Relaxed point defects in Ir4Si5 (P21/m)

Each is one defect in a periodic cell, named by the atoms that it adds and removes. Nearby atoms may have rearranged, and its site needn't be the most stable one. Unless it was free, the lattice is the bulk crystal's, which may come from another functional.

Ga in place of one Ir atom (GaIr31Si40), relaxed in r2SCAN:
72
Lattice="5.9119 -7.2438 -0.0055 5.9119 7.2438 -0.0055 9.6554 0 12.1737" pbc="T T T"
Ir 7.085 -6.336 0.589
Ir 7.082 -2.699 0.6
Ir 7.092 0.907 0.589
Ir 7.081 4.514 0.6
Si 8.724 -4.522 0.935
Si 2.812 -0.906 0.94
Si 8.747 -0.896 0.938
Si 8.747 2.711 0.938
Si 5.465 -4.517 1.729
Si 5.441 -0.889 1.694
Si 11.377 -0.912 1.723
Si 5.441 2.704 1.694
Si 8.212 -6.336 2.73
Si 8.203 -2.684 2.709
Si 8.213 0.907 2.714
Si 8.203 4.499 2.709
Ir 9.51 -4.506 3.267
Ir 11.854 -2.758 3.318
Ir 5.943 -2.671 3.323
Ir 3.598 -0.923 3.272
Ir 9.544 -0.898 3.274
Ir 5.948 0.908 3.313
Ir 9.543 2.713 3.274
Ir 11.89 0.908 3.471
Si 7.266 -4.431 4.333
Si 13.178 -0.997 4.328
Si 7.237 -0.893 4.429
Si 7.237 2.709 4.429
Si 10.094 0.908 5.036
Si 10.308 -6.336 5.145
Si 10.233 -2.753 5.165
Si 10.232 4.568 5.165
Ga 12.687 0.908 6.049
Ir 8.931 -4.624 6.076
Ir 12.517 -2.69 6.089
Ir 8.989 -0.906 6.088
Ir 14.843 -0.805 6.071
Ir 6.625 0.908 6.101
Ir 8.988 2.722 6.088
Ir 12.516 4.505 6.089
Si 11.232 -4.534 7.002
Si 11.232 6.349 7.002
Si 11.173 -1.025 7.072
Si 11.172 2.84 7.072
Si 14.236 -2.708 7.745
Si 14.236 4.523 7.745
Si 8.339 0.907 7.784
Si 14.363 0.907 7.875
Ir 11.968 0.907 8.744
Ir 15.54 -0.941 8.835
Ir 15.54 2.755 8.835
Ir 11.961 -2.734 8.907
Ir 9.631 -0.912 8.875
Ir 17.881 0.907 8.894
Ir 9.63 2.726 8.875
Ir 11.961 4.547 8.907
Si 13.263 -0.908 9.417
Si 13.263 2.721 9.417
Si 13.283 -4.53 9.455
Si 13.283 6.344 9.455
Si 10.104 0.907 10.442
Si 16.042 0.907 10.444
Si 16.042 -2.716 10.477
Si 16.042 4.531 10.477
Si 12.749 -2.717 11.231
Si 12.734 0.908 11.197
Si 18.663 0.908 11.226
Si 12.749 4.532 11.231
Ir 14.402 -4.527 11.588
Ir 14.371 -0.889 11.555
Ir 14.371 2.704 11.555
Ir 14.402 6.342 11.588

Ga in place of one Si atom (GaIr32Si39), relaxed in r2SCAN:
72
Lattice="5.9119 -7.2438 -0.0055 5.9119 7.2438 -0.0055 9.6554 0 12.1737" pbc="T T T"
Ir 6.975 -6.338 0.643
Ir 7.112 -2.725 0.588
Ir 7.109 0.905 0.591
Ir 7.112 4.536 0.588
Si 8.744 -4.526 0.935
Si 2.832 -0.907 0.94
Si 8.734 -0.908 0.946
Si 8.734 2.719 0.946
Si 5.432 -4.542 1.72
Si 5.43 -0.914 1.713
Si 11.344 -0.891 1.715
Si 5.43 2.725 1.713
Si 8.174 -6.338 2.71
Si 8.196 -2.724 2.725
Si 8.196 0.905 2.731
Si 8.196 4.535 2.725
Ir 9.5 -4.539 3.271
Ir 5.94 -2.722 3.322
Ir 11.852 -2.711 3.317
Ir 3.588 -0.894 3.276
Ir 9.498 -0.909 3.28
Ir 5.941 0.905 3.318
Ir 11.839 0.905 3.349
Ir 9.498 2.72 3.28
Si 7.237 -4.531 4.411
Si 7.236 -0.909 4.408
Si 13.149 -0.902 4.406
Si 7.236 2.72 4.408
Si 10.259 -6.338 5.166
Si 10.265 -2.715 5.17
Si 10.252 0.905 5.189
Si 10.265 4.526 5.17
Ir 8.975 -4.524 6.068
Ir 12.511 -2.713 6.087
Ir 8.968 -0.913 6.078
Ir 14.887 -0.909 6.063
Ir 6.596 0.905 6.087
Ir 12.511 0.905 6.076
Ir 8.968 2.723 6.078
Ir 12.511 4.524 6.087
Si 11.22 -4.528 6.986
Si 11.218 -0.903 6.996
Si 11.218 2.714 6.996
Si 11.22 6.338 6.986
Si 14.23 0.905 7.749
Si 14.244 -2.71 7.761
Si 8.318 0.905 7.757
Si 14.244 4.521 7.761
Ir 9.618 -0.895 8.845
Ir 15.539 -0.892 8.825
Ir 11.967 0.905 8.834
Ir 9.618 2.706 8.845
Ir 15.539 2.703 8.825
Ir 11.975 -2.706 8.88
Ir 17.883 0.905 8.883
Ir 11.975 4.517 8.88
Si 13.276 -4.524 9.433
Si 13.276 6.335 9.433
Si 13.287 -0.888 9.454
Si 13.287 2.699 9.454
Si 16.044 -2.725 10.43
Si 16.044 4.536 10.43
Si 10.176 0.905 10.468
Si 16.027 0.905 10.462
Si 12.73 -2.718 11.208
Si 18.663 0.905 11.214
Si 12.73 4.529 11.208
Ga 12.782 0.905 11.267
Ir 14.365 -4.51 11.573
Ir 14.469 -1.027 11.572
Ir 14.469 2.838 11.572
Ir 14.365 6.321 11.573

One Ir vacancy (Ir31Si40), relaxed in r2SCAN:
71
Lattice="5.9119 -7.2438 -0.0055 5.9119 7.2438 -0.0055 9.6554 0 12.1737" pbc="T T T"
Ir 7.093 -6.338 0.576
Ir 7.088 -2.706 0.593
Ir 7.107 0.905 0.585
Ir 7.088 4.517 0.593
Si 8.729 -4.533 0.94
Si 2.817 -0.9 0.945
Si 8.745 -0.911 0.94
Si 8.745 2.722 0.94
Si 5.455 -4.507 1.715
Si 5.434 -0.9 1.708
Si 11.366 -0.926 1.71
Si 5.434 2.71 1.708
Si 8.195 -6.338 2.744
Si 8.188 -2.722 2.736
Si 8.217 0.905 2.718
Si 8.188 4.533 2.736
Ir 9.508 -4.522 3.269
Ir 5.943 -2.692 3.331
Ir 11.855 -2.741 3.325
Ir 3.596 -0.911 3.274
Ir 9.522 -0.913 3.268
Ir 5.962 0.905 3.315
Ir 9.522 2.724 3.268
Ir 11.862 0.905 3.377
Si 7.222 -4.546 4.425
Si 7.263 -0.908 4.432
Si 13.134 -0.887 4.42
Si 7.263 2.719 4.432
Si 10.251 0.905 5.057
Si 10.323 -6.338 5.165
Si 10.255 -2.737 5.177
Si 10.255 4.548 5.177
Ir 8.978 -4.601 6.065
Ir 12.53 -2.646 6.096
Ir 9.051 -0.875 6.077
Ir 14.89 -0.832 6.059
Ir 6.652 0.905 6.091
Ir 9.051 2.685 6.077
Ir 12.53 4.457 6.096
Si 11.248 -4.527 6.987
Si 11.248 6.338 6.987
Si 11.264 -0.893 7.081
Si 11.264 2.704 7.081
Si 14.144 0.905 7.645
Si 14.267 -2.691 7.73
Si 14.267 4.502 7.73
Si 8.35 0.905 7.788
Ir 11.929 0.905 8.728
Ir 15.533 -0.883 8.821
Ir 15.533 2.694 8.821
Ir 11.971 -2.73 8.902
Ir 9.628 -0.924 8.856
Ir 17.903 0.905 8.878
Ir 9.628 2.735 8.856
Ir 11.971 4.541 8.902
Si 13.289 -4.522 9.44
Si 13.271 -0.886 9.396
Si 13.271 2.697 9.396
Si 13.289 6.333 9.44
Si 16.036 -2.68 10.444
Si 10.106 0.905 10.437
Si 16.05 0.905 10.434
Si 16.036 4.491 10.444
Si 12.747 -2.707 11.22
Si 12.72 0.905 11.186
Si 18.665 0.905 11.215
Si 12.747 4.518 11.22
Ir 14.391 -4.524 11.574
Ir 14.372 -0.88 11.554
Ir 14.372 2.691 11.554
Ir 14.391 6.335 11.574

One Si vacancy (Ir32Si39), relaxed in r2SCAN:
71
Lattice="5.9119 -7.2438 -0.0055 5.9119 7.2438 -0.0055 9.6554 0 12.1737" pbc="T T T"
Ir 6.914 -6.338 0.647
Ir 7.146 -2.784 0.587
Ir 7.137 0.905 0.602
Ir 7.146 4.595 0.587
Si 2.86 -0.763 0.82
Si 2.86 2.574 0.82
Si 8.73 -0.933 0.945
Si 8.73 2.744 0.945
Si 5.43 -4.544 1.72
Si 5.428 -0.908 1.707
Si 11.342 -0.889 1.714
Si 5.428 2.719 1.707
Si 8.149 -6.338 2.678
Si 8.224 -2.766 2.696
Si 8.218 0.905 2.728
Si 8.224 4.577 2.696
Ir 9.507 -4.574 3.268
Ir 5.952 -2.72 3.32
Ir 11.864 -2.713 3.315
Ir 3.595 -0.859 3.274
Ir 9.5 -0.927 3.289
Ir 5.962 0.905 3.334
Ir 9.5 2.738 3.289
Ir 11.817 0.905 3.354
Si 7.244 -4.532 4.399
Si 7.253 -0.92 4.395
Si 13.156 -0.901 4.393
Si 7.253 2.731 4.395
Si 10.266 -6.338 5.174
Si 10.273 -2.722 5.169
Si 10.24 0.905 5.199
Si 10.273 4.533 5.169
Ir 12.517 0.905 6.034
Ir 8.978 -4.524 6.07
Ir 12.515 -2.711 6.098
Ir 8.968 -0.924 6.088
Ir 14.89 -0.909 6.064
Ir 6.6 0.905 6.096
Ir 8.968 2.735 6.088
Ir 12.515 4.522 6.098
Si 11.218 -4.524 7
Si 11.213 -0.908 6.997
Si 11.213 2.719 6.997
Si 11.218 6.335 7
Si 14.224 -2.679 7.814
Si 8.302 0.905 7.788
Si 14.199 0.905 7.751
Si 14.224 4.49 7.814
Ir 11.919 0.905 8.735
Ir 9.598 -0.894 8.849
Ir 15.524 -0.876 8.824
Ir 9.598 2.705 8.849
Ir 15.524 2.687 8.824
Ir 11.982 -2.659 8.903
Ir 17.866 0.905 8.893
Ir 11.982 4.47 8.903
Si 13.253 -4.511 9.452
Si 13.253 6.322 9.452
Si 13.25 -0.758 9.586
Si 13.25 2.569 9.586
Si 16.032 -2.725 10.442
Si 16.032 4.536 10.442
Si 10.38 0.905 10.496
Si 15.973 0.905 10.492
Si 12.767 -2.664 11.221
Si 18.665 0.905 11.216
Si 12.767 4.475 11.221
Ir 14.352 -4.503 11.579
Ir 14.566 -0.989 11.563
Ir 14.566 2.8 11.563
Ir 14.352 6.313 11.579
